Relaxed crystal structures

Fe3Sn2Ge3 (P-1), relaxed in r2SCAN:
{"group": "P-1", "cell": {"a": 5.355, "b": 7.015, "c": 9.102, "alpha": 76.93, "beta": 115.89, "gamma": 114.82}, "sites": [["Fe", "2i", -0.0019, 0.2935, 0.3582], ["Fe", "2i", 0.1496, 0.385, 0.1146], ["Fe", "2i", 0.4302, 0.1421, 0.3075], ["Ge", "2i", 0.1081, 0.9829, 0.8212], ["Ge", "2i", 0.2902, 0.0835, 0.5513], ["Ge", "2i", 0.3103, 0.5005, 0.6156], ["Sn", "2i", 0.1408, 0.7066, 0.2224], ["Sn", "2i", 0.4666, 0.7147, 0.9654]]}

Fe3Ga3Ge2 (P-1), relaxed in r2SCAN:
{"group": "P-1", "cell": {"a": 5.008, "b": 6.215, "c": 7.822, "alpha": 101.88, "beta": 104.79, "gamma": 97.29}, "sites": [["Fe", "2i", 0.0628, 0.33, 0.4189], ["Fe", "2i", 0.1378, 0.2949, 0.0426], ["Fe", "2i", 0.2723, 0.9879, 0.2067], ["Ga", "2i", 0.2441, 0.9271, 0.8708], ["Ga", "2i", 0.2699, 0.0183, 0.5339], ["Ga", "2i", 0.4613, 0.6242, 0.6464], ["Ge", "2i", 0.0179, 0.6332, 0.2677], ["Ge", "2i", 0.4831, 0.6636, 0.1319]]}
